Relaxed crystal structures

Cs2NaLaBr6 (Fm-3m), relaxed in PBEsol:
{"group": "Fm-3m", "cell": {"a": 11.476}, "sites": [["Cs", "8c", 0.25, 0.25, 0.25], ["La", "4a", 0, 0, 0], ["Na", "4b", 0.5, 0.5, 0.5], ["Br", "24e", 0.2512, 0, 0]]}

Cs2NaBiBr6 (Fm-3m), relaxed in PBEsol:
{"group": "Fm-3m", "cell": {"a": 11.368}, "sites": [["Cs", "8c", 0.25, 0.25, 0.25], ["Bi", "4a", 0, 0, 0], ["Na", "4b", 0.5, 0.5, 0.5], ["Br", "24e", 0.2487, 0, 0]]}

Rb3AlCl6 (Fm-3m), relaxed in r2SCAN+rVV10:
{"group": "Fm-3m", "cell": {"a": 10.645}, "sites": [["Rb", "8c", 0.25, 0.25, 0.25], ["Al", "4a", 0, 0, 0], ["Rb", "4b", 0.5, 0.5, 0.5], ["Cl", "24e", 0.2178, 0, 0]]}

Cs2RbAlCl6 (Fm-3m), relaxed in r2SCAN:
{"group": "Fm-3m", "cell": {"a": 10.842}, "sites": [["Cs", "8c", 0.25, 0.25, 0.25], ["Al", "4a", 0, 0, 0], ["Rb", "4b", 0.5, 0.5, 0.5], ["Cl", "24e", 0.2153, 0, 0]]}

Cs2MgGeCl6 (Fm-3m), relaxed in r2SCAN+rVV10:
{"group": "Fm-3m", "cell": {"a": 10.303}, "sites": [["Cs", "8c", 0.25, 0.25, 0.25], ["Mg", "4a", 0, 0, 0], ["Ge", "4b", 0.5, 0.5, 0.5], ["Cl", "24e", 0.2433, 0, 0]]}

Rb2NaAlCl6 (Fm-3m), relaxed in PBEsol:
{"group": "Fm-3m", "cell": {"a": 10.062}, "sites": [["Rb", "8c", 0.25, 0.25, 0.25], ["Al", "4a", 0, 0, 0], ["Na", "4b", 0.5, 0.5, 0.5], ["Cl", "24e", 0.231, 0, 0]]}
